Relaxed structures: Fm-3m Cu(111) on P63/mmc Ti2AlC(0001)

13 cells of Cu(111) on 9 of Ti2AlC(0001), with [4-1-3] along [11-20]; the film is strained by +0.6% and +0.6% in the plane and −0.3% along its normal. The learned potential PET-MAD placed the film on the substrate, for up to three pairs of terminations. DFT then relaxed up to 6 Å on each side of the interface, with the rest of the substrate held and the rest of the film rigid, and the same atoms of each slab alone.

The interface (Al18C18Cu78Ti36), relaxed in r2SCAN+rVV10:
150
Lattice="9.156 0 0 -4.578 7.9293 0 0 0 38.4" pbc="T T F"
Al 0.006 1.76 7.331
Al 3.058 1.76 7.331
Al 6.11 1.76 7.331
Al -1.52 4.403 7.331
Al 1.532 4.403 7.331
Al 4.584 4.403 7.331
Al -3.046 7.046 7.331
Al 0.006 7.046 7.331
Al 3.058 7.046 7.331
Ti 1.527 0.881 9.564
Ti 4.579 0.881 9.564
Ti 7.631 0.881 9.564
Ti 0.001 3.524 9.564
Ti 3.053 3.524 9.564
Ti 6.105 3.524 9.564
Ti -1.525 6.167 9.564
Ti 1.527 6.167 9.564
Ti 4.579 6.167 9.564
C 0.001 -0.001 10.727
C 3.053 -0.001 10.727
C 6.105 -0.001 10.727
C -1.525 2.642 10.727
C 1.527 2.642 10.727
C 4.579 2.642 10.727
C -3.051 5.285 10.727
C 0.001 5.285 10.727
C 3.053 5.285 10.727
Ti 0.001 1.762 11.873
Ti 3.053 1.762 11.873
Ti 6.105 1.762 11.873
Ti -1.525 4.405 11.873
Ti 1.527 4.405 11.873
Ti 4.579 4.405 11.873
Ti -3.051 7.048 11.873
Ti 0.001 7.048 11.873
Ti 3.053 7.048 11.873
Al 1.526 0.881 14.122
Al 4.578 0.881 14.122
Al 7.63 0.881 14.122
Al 0 3.524 14.122
Al 3.052 3.524 14.122
Al 6.104 3.524 14.122
Al -1.526 6.167 14.122
Al 1.526 6.167 14.122
Al 4.578 6.167 14.122
Ti 0.007 1.76 16.375
Ti 3.06 1.761 16.39
Ti 6.107 1.753 16.398
Ti -1.521 4.394 16.379
Ti 1.527 4.402 16.374
Ti 4.581 4.397 16.386
Ti -3.045 7.047 16.383
Ti 0.001 7.046 16.395
Ti 3.05 7.046 16.386
C -1.515 2.63 17.532
C 1.533 2.646 17.522
C -3.048 5.281 17.525
C -0.004 5.278 17.524
C 3.054 5.281 17.523
C -4.57 7.924 17.523
C 4.589 2.644 17.556
C -1.528 7.928 17.551
C 1.528 7.917 17.561
Ti 1.506 0.9 18.674
Ti 4.568 0.882 18.679
Ti 7.658 0.864 18.676
Ti 0.009 3.518 18.674
Ti 3.045 3.541 18.677
Ti 6.14 3.534 18.677
Ti -1.54 6.148 18.678
Ti 1.518 6.124 18.677
Ti 4.578 6.164 18.658
Cu 2.298 0 20.914
Cu 0.334 2.035 20.867
Cu 2.776 2.412 20.929
Cu -1.348 3.984 20.874
Cu 1.224 4.431 20.858
Cu 3.56 5.106 20.873
Cu -3.124 5.634 20.858
Cu -0.377 6.299 20.93
Cu 1.983 7.095 20.947
Cu 4.362 7.589 20.863
Cu 7.007 1.652 20.966
Cu 5.135 3.233 20.954
Cu 4.678 0.786 21.113
Cu 0.823 0.62 22.948
Cu 4.66 6.121 22.948
Cu 7.522 0.073 22.994
Cu 3.237 1.199 23.042
Cu -0.965 2.482 22.975
Cu 1.472 3.057 22.956
Cu 3.887 3.673 22.991
Cu 6.392 4.262 22.957
Cu -0.251 4.868 22.963
Cu 2.194 5.522 22.953
Cu -1.996 6.655 22.977
Cu 0.477 7.31 23.05
Cu 5.704 1.869 23.057
Cu 6.097 0.419 25.039
Cu -0.59 1.037 25.017
Cu 1.852 1.643 25.022
Cu 4.311 2.255 25.04
Cu 6.795 2.866 25.026
Cu 0.099 3.468 25.015
Cu 2.551 4.084 25.015
Cu 5.021 4.694 25.004
Cu -1.662 5.283 25.011
Cu 0.807 5.892 25.026
Cu 3.273 6.523 25.003
Cu -3.417 7.126 25
Cu -0.958 7.723 25.035
Cu 2.23 0.222 27.061
Cu 4.695 0.832 27.061
Cu 7.16 1.442 27.061
Cu 0.469 2.051 27.061
Cu 2.934 2.662 27.061
Cu 5.399 3.271 27.061
Cu -1.292 3.881 27.061
Cu 1.173 4.491 27.061
Cu 3.638 5.101 27.061
Cu -3.053 5.711 27.061
Cu -0.587 6.321 27.061
Cu 1.878 6.931 27.061
Cu 4.343 7.541 27.061
Cu 7.517 0.011 29.086
Cu 0.826 0.621 29.086
Cu 3.291 1.231 29.086
Cu 5.756 1.841 29.086
Cu -0.935 2.451 29.086
Cu 1.53 3.061 29.086
Cu 3.995 3.671 29.086
Cu 6.46 4.281 29.086
Cu -0.231 4.891 29.086
Cu 2.234 5.501 29.086
Cu 4.699 6.111 29.086
Cu -1.991 6.721 29.086
Cu 0.474 7.33 29.086
Cu 6.108 0.419 31.104
Cu -0.583 1.028 31.104
Cu 1.882 1.639 31.104
Cu 4.348 2.248 31.104
Cu 6.812 2.858 31.104
Cu 0.122 3.468 31.104
Cu 2.587 4.078 31.104
Cu 5.052 4.688 31.104
Cu -1.639 5.298 31.104
Cu 0.826 5.908 31.104
Cu 3.291 6.518 31.104
Cu -3.4 7.128 31.104
Cu -0.935 7.738 31.104

The strained slab of Fm-3m Cu(111) alone (Cu78), relaxed in r2SCAN+rVV10:
78
Lattice="9.156 0 0 -4.578 7.9293 0 0 0 24" pbc="T T F"
Cu 2.183 0.209 6.918
Cu 4.648 0.819 6.918
Cu 7.114 1.429 6.918
Cu 0.423 2.039 6.918
Cu 2.888 2.649 6.918
Cu 5.353 3.259 6.918
Cu -1.338 3.869 6.918
Cu 1.127 4.479 6.918
Cu 3.592 5.089 6.918
Cu -3.099 5.699 6.918
Cu -0.634 6.309 6.918
Cu 1.831 6.919 6.918
Cu 4.296 7.529 6.918
Cu 0.773 0.608 8.938
Cu 3.239 1.218 8.938
Cu 5.704 1.828 8.938
Cu -0.987 2.438 8.938
Cu 1.478 3.048 8.938
Cu 3.943 3.658 8.938
Cu 6.408 4.268 8.938
Cu -0.283 4.878 8.938
Cu 2.182 5.488 8.938
Cu 4.647 6.098 8.938
Cu -2.044 6.707 8.938
Cu 0.421 7.317 8.938
Cu 2.886 7.927 8.938
Cu 6.064 0.403 10.972
Cu 8.529 1.013 10.972
Cu 1.838 1.623 10.972
Cu 4.303 2.233 10.972
Cu 6.769 2.843 10.972
Cu 0.078 3.453 10.972
Cu 2.543 4.063 10.972
Cu 5.008 4.673 10.972
Cu -1.683 5.283 10.972
Cu 0.782 5.893 10.972
Cu 3.247 6.503 10.972
Cu -3.444 7.113 10.972
Cu -0.979 7.723 10.972
Cu 2.201 0.212 13.01
Cu 4.666 0.822 13.01
Cu 7.131 1.432 13.01
Cu 0.44 2.042 13.01
Cu 2.905 2.652 13.01
Cu 5.37 3.261 13.01
Cu -1.32 3.871 13.01
Cu 1.145 4.481 13.01
Cu 3.61 5.091 13.01
Cu -3.081 5.701 13.01
Cu -0.616 6.311 13.01
Cu 1.849 6.921 13.01
Cu 4.314 7.531 13.01
Cu 7.488 0.001 15.035
Cu 0.797 0.611 15.035
Cu 3.262 1.221 15.035
Cu 5.727 1.831 15.035
Cu -0.964 2.441 15.035
Cu 1.501 3.051 15.035
Cu 3.966 3.661 15.035
Cu 6.431 4.271 15.035
Cu -0.259 4.881 15.035
Cu 2.206 5.491 15.035
Cu 4.671 6.101 15.035
Cu -2.02 6.711 15.035
Cu 0.445 7.321 15.035
Cu 6.08 0.409 17.053
Cu 8.545 1.019 17.053
Cu 1.854 1.629 17.053
Cu 4.319 2.239 17.053
Cu 6.784 2.849 17.053
Cu 0.093 3.458 17.053
Cu 2.558 4.068 17.053
Cu 5.023 4.678 17.053
Cu -1.668 5.288 17.053
Cu 0.797 5.898 17.053
Cu 3.262 6.508 17.053
Cu -3.429 7.118 17.053
Cu -0.963 7.728 17.053

The interface (Al18C18Cu78Ti36), relaxed in r2SCAN+rVV10:
150
Lattice="9.156 0 0 -4.578 7.9293 0 0 0 38.4" pbc="T T F"
Ti 0.001 1.76 7.407
Ti 3.053 1.76 7.407
Ti 6.105 1.76 7.407
Ti -1.525 4.403 7.407
Ti 1.527 4.403 7.407
Ti 4.579 4.403 7.407
Ti -3.051 7.046 7.407
Ti 0.001 7.046 7.407
Ti 3.053 7.046 7.407
C -1.524 2.64 8.557
C 1.528 2.64 8.557
C 4.58 2.64 8.557
C -3.05 5.283 8.557
C 0.002 5.283 8.557
C 3.054 5.283 8.557
C -4.576 7.926 8.557
C -1.524 7.926 8.557
C 1.528 7.926 8.557
Ti 1.529 0.878 9.705
Ti 4.581 0.878 9.705
Ti 7.633 0.878 9.705
Ti 0.003 3.522 9.705
Ti 3.055 3.522 9.705
Ti 6.107 3.522 9.705
Ti -1.523 6.165 9.705
Ti 1.529 6.165 9.705
Ti 4.581 6.165 9.705
Al 0 1.762 11.964
Al 3.052 1.762 11.964
Al 6.104 1.762 11.964
Al -1.526 4.405 11.964
Al 1.526 4.405 11.964
Al 4.578 4.405 11.964
Al -3.052 7.048 11.964
Al 0 7.048 11.964
Al 3.052 7.048 11.964
Ti 1.521 0.876 14.228
Ti 4.581 0.877 14.243
Ti 7.622 0.878 14.242
Ti -0.005 3.529 14.227
Ti 3.054 3.522 14.227
Ti 6.105 3.523 14.237
Ti -1.529 6.171 14.237
Ti 1.524 6.173 14.241
Ti 4.572 6.163 14.236
C 3.045 0.002 15.378
C 6.101 0.001 15.402
C -1.525 2.647 15.377
C 1.523 2.642 15.353
C 4.584 2.638 15.376
C -0.003 5.297 15.375
C 3.05 5.28 15.376
C 6.101 5.286 15.374
C 4.566 7.923 15.374
Ti 0.003 1.762 16.509
Ti 3.042 1.77 16.511
Ti 6.118 1.771 16.545
Ti -1.518 4.42 16.524
Ti 1.516 4.395 16.508
Ti 4.576 4.392 16.523
Ti 3.041 7.031 16.541
Ti -3.071 7.052 16.523
Ti -0.017 7.061 16.544
Al 1.58 0.931 18.746
Al 0 3.431 18.741
Al 2.969 3.574 18.748
Al 7.859 0.744 18.795
Al 4.558 1.178 18.798
Al 6.216 3.605 18.776
Al 1.298 6.001 18.792
Al 4.567 6.052 18.778
Al -1.644 6.248 18.776
Cu 0.353 1.747 20.756
Cu 2.886 2.127 20.762
Cu -1.359 3.555 20.836
Cu 1.289 4.137 20.754
Cu 3.691 4.739 20.838
Cu 6.085 5.315 20.789
Cu -2.369 7.67 20.841
Cu 5.271 2.797 20.866
Cu -0.46 5.896 20.871
Cu 4.303 7.282 20.867
Cu 4.675 0.322 21.015
Cu 7.036 1.143 20.997
Cu 1.981 6.608 20.994
Cu 0.824 0.27 22.898
Cu 3.25 0.829 22.941
Cu -0.95 2.097 22.938
Cu 1.515 2.674 22.856
Cu 3.936 3.281 22.898
Cu 6.408 3.886 22.884
Cu -0.217 4.477 22.899
Cu 2.243 5.108 22.93
Cu 4.692 5.764 22.887
Cu -1.976 6.305 22.886
Cu 5.692 1.46 23.003
Cu 0.494 6.911 23.003
Cu 2.944 7.607 22.996
Cu 5.046 4.314 24.94
Cu -1.637 4.904 24.937
Cu -3.385 6.749 24.94
Cu 6.11 0.04 25.001
Cu 8.595 0.655 24.978
Cu 1.883 1.265 24.959
Cu 4.329 1.88 24.982
Cu 6.816 2.482 24.968
Cu 0.136 3.082 24.958
Cu 2.582 3.693 24.957
Cu 0.83 5.505 24.979
Cu 3.298 6.135 24.966
Cu -0.938 7.351 24.968
Cu 4.721 0.449 27.008
Cu 7.186 1.059 27.008
Cu 0.495 1.669 27.008
Cu 2.96 2.279 27.008
Cu 5.425 2.889 27.008
Cu -1.266 3.498 27.008
Cu 1.199 4.108 27.008
Cu 3.664 4.718 27.008
Cu -3.026 5.328 27.008
Cu -0.561 5.938 27.008
Cu 1.904 6.548 27.008
Cu 4.369 7.158 27.008
Cu -2.322 7.768 27.008
Cu 0.852 0.238 29.032
Cu 3.317 0.848 29.032
Cu 5.782 1.458 29.032
Cu -0.909 2.068 29.032
Cu 1.556 2.678 29.032
Cu 4.021 3.288 29.032
Cu 6.486 3.898 29.032
Cu -0.205 4.508 29.032
Cu 2.26 5.118 29.032
Cu 4.726 5.728 29.032
Cu -1.965 6.338 29.032
Cu 0.5 6.948 29.032
Cu 2.965 7.558 29.032
Cu 6.134 0.036 31.05
Cu 8.599 0.646 31.05
Cu 1.909 1.256 31.05
Cu 4.373 1.866 31.05
Cu 6.839 2.475 31.05
Cu 0.148 3.086 31.05
Cu 2.613 3.695 31.05
Cu 5.078 4.305 31.05
Cu -1.613 4.915 31.05
Cu 0.852 5.525 31.05
Cu 3.317 6.135 31.05
Cu -3.374 6.745 31.05
Cu -0.909 7.355 31.05
